Relaxed structures: RuAl(110) on LiYF4(101) (scheelite structure)

The metal film is strained to fit the substrate, and the learned potential PET-MAD placed it. DFT then relaxed the substrate's upper half and the film's two nearest planes, with the rest of the film rigid.

The substrate's slab alone (48 F, 12 Li and 12 Y atoms), relaxed in r2SCAN+rVV10:
72
Lattice="2.0398 4.712 0 -15.3073 9.4239 0 0 0 27.9456" pbc="T T F"
F -5.364 3.417 5.5
F 1.098 3.417 5.5
F -9.787 8.129 5.5
Li -3.861 4.173 6.134
Li -8.283 8.885 6.134
Li -12.705 13.597 6.134
F -7.322 5.033 6.428
F -0.86 5.033 6.428
F -11.745 9.745 6.428
F -2.581 2.977 6.702
F -7.004 7.689 6.702
F -11.426 12.4 6.702
Y -0.335 3.004 7.017
F -3.488 5.803 6.956
Y -11.22 7.716 7.017
Y -4.758 7.716 7.017
F -14.373 10.515 6.956
F -7.91 10.515 6.956
F -4.879 3.411 8.118
Y -8.002 6.232 8.127
Y -1.54 6.232 8.127
F -9.301 8.123 8.118
Y -12.425 10.944 8.127
F -13.724 12.835 8.118
F -1.309 1.492 8.408
F -5.731 6.204 8.408
F -10.154 10.916 8.408
F -1.004 4.167 8.845
F -11.889 8.879 8.845
F -5.426 8.879 8.845
Li -4.766 4.861 9.305
Li 1.697 4.861 9.305
Li -9.188 9.572 9.305
F -3.144 5.721 9.685
F -14.029 10.433 9.685
F -7.567 10.433 9.685
F -3.151 2.555 10.101
F -7.572 7.257 10.103
F -11.998 11.985 10.097
Li -1.505 3.365 10.457
Li -12.393 8.079 10.457
Li -5.932 8.076 10.457
F -5.295 4.095 10.921
F 1.171 4.094 10.923
F -9.707 8.804 10.923
F -0.559 2.05 11.376
F -4.984 6.761 11.373
F -9.41 11.469 11.367
F -1.418 4.844 11.64
F -12.289 9.569 11.619
Y -9.177 6.739 11.655
Y -2.709 6.741 11.653
F -5.852 9.544 11.658
Y -13.589 11.451 11.654
F -2.804 2.446 12.828
Y -5.964 5.247 12.753
Y 0.498 5.244 12.751
F -7.231 7.156 12.825
Y -10.392 9.956 12.751
F -11.642 11.88 12.83
F -3.715 5.281 13.071
F -14.597 9.997 13.077
F -8.142 9.991 13.072
F 1.052 3.229 13.355
F -9.861 7.936 13.351
F -3.382 7.939 13.351
Li -2.449 4.078 13.646
Li -6.851 8.799 13.615
Li -13.365 8.779 13.707
F -7.393 4.826 14.27
F -0.937 4.819 14.265
F -11.836 9.543 14.265

The substrate's slab alone (48 F, 12 Li and 12 Y atoms), relaxed in r2SCAN+rVV10:
72
Lattice="2.0398 4.712 0 -15.3073 9.4239 0 0 0 27.9456" pbc="T T F"
F -5.364 3.417 5.5
F 1.098 3.417 5.5
F -9.787 8.129 5.5
Li -3.861 4.173 6.134
Li -8.283 8.885 6.134
Li -12.705 13.597 6.134
F -7.322 5.033 6.428
F -0.86 5.033 6.428
F -11.745 9.745 6.428
F -2.581 2.977 6.702
F -7.004 7.689 6.702
F -11.426 12.4 6.702
Y -0.335 3.004 7.017
F -3.488 5.803 6.956
Y -11.22 7.716 7.017
Y -4.758 7.716 7.017
F -14.373 10.515 6.956
F -7.91 10.515 6.956
F -4.879 3.411 8.118
Y -8.002 6.232 8.127
Y -1.54 6.232 8.127
F -9.301 8.123 8.118
Y -12.425 10.944 8.127
F -13.724 12.835 8.118
F -1.309 1.492 8.408
F -5.731 6.204 8.408
F -10.154 10.916 8.408
F -1.004 4.167 8.845
F -11.889 8.879 8.845
F -5.426 8.879 8.845
Li -4.766 4.861 9.305
Li 1.697 4.861 9.305
Li -9.188 9.572 9.305
F -3.144 5.721 9.685
F -14.029 10.433 9.685
F -7.567 10.433 9.685
F -3.16 2.569 10.095
F -7.582 7.281 10.095
F -12.005 11.993 10.095
Li -1.521 3.389 10.461
Li -12.406 8.101 10.461
Li -5.944 8.101 10.461
F -5.298 4.117 10.921
F 1.165 4.117 10.921
F -9.72 8.829 10.921
F -0.57 2.071 11.363
F -4.992 6.783 11.363
F -9.415 11.495 11.363
F -7.889 4.866 11.645
F -1.427 4.866 11.645
Y -9.182 6.764 11.648
Y -2.72 6.764 11.648
F -12.312 9.578 11.645
Y -13.605 11.476 11.648
F -2.813 2.478 12.818
Y -5.972 5.274 12.751
Y 0.491 5.274 12.751
F -7.235 7.19 12.818
Y -10.394 9.986 12.751
F -11.658 11.902 12.818
F -3.724 5.306 13.068
F -14.608 10.018 13.068
F -8.146 10.018 13.068
F 1.017 3.25 13.344
F -9.867 7.962 13.344
F -3.405 7.962 13.344
Li -2.447 4.109 13.632
Li -13.331 8.821 13.632
Li -6.869 8.821 13.632
F -7.407 4.864 14.266
F -0.945 4.864 14.266
F -11.83 9.576 14.266

The strained film alone (28 Al and 28 Ru atoms), relaxed in r2SCAN+rVV10:
56
Lattice="2.0398 4.712 0 -15.3073 9.4239 0 0 0 27.9456" pbc="T T F"
Al 0.602 1.515 16.54
Ru -1.439 3.198 16.517
Ru 1.622 3.871 16.517
Al -6.541 4.208 16.54
Al -3.48 4.881 16.54
Al -0.419 5.554 16.54
Ru -8.582 5.89 16.517
Ru -5.521 6.564 16.517
Ru -2.46 7.237 16.517
Al -10.623 7.574 16.54
Al -7.562 8.247 16.54
Ru -12.664 9.256 16.517
Ru -9.603 9.929 16.517
Al -11.644 11.612 16.54
Ru -0.928 1.177 18.584
Al -2.969 2.86 18.567
Al 0.092 3.533 18.567
Ru -5.01 4.543 18.584
Ru -1.949 5.216 18.584
Al -7.051 6.226 18.567
Al -3.99 6.899 18.567
Ru -9.092 7.909 18.584
Ru -6.031 8.582 18.584
Al -14.194 8.918 18.567
Al -11.133 9.592 18.567
Al -8.072 10.265 18.567
Ru -13.174 11.274 18.584
Ru -10.114 11.947 18.584
Al 0.602 1.514 20.624
Ru -1.439 3.197 20.624
Ru 1.622 3.87 20.624
Al -6.541 4.207 20.624
Al -3.48 4.88 20.624
Al -0.419 5.553 20.624
Ru -8.582 5.889 20.624
Ru -5.521 6.563 20.624
Ru -2.46 7.236 20.624
Al -10.623 7.572 20.624
Al -7.562 8.245 20.624
Ru -12.664 9.255 20.624
Ru -9.603 9.928 20.624
Al -11.644 11.611 20.624
Ru -0.928 1.178 22.729
Al -2.969 2.86 22.729
Al 0.092 3.534 22.729
Ru -5.01 4.543 22.729
Ru -1.949 5.216 22.729
Al -7.051 6.226 22.729
Al -3.99 6.899 22.729
Ru -9.092 7.909 22.729
Ru -6.031 8.582 22.729
Al -14.194 8.919 22.729
Al -11.133 9.592 22.729
Al -8.073 10.265 22.729
Ru -13.174 11.275 22.729
Ru -10.114 11.948 22.729
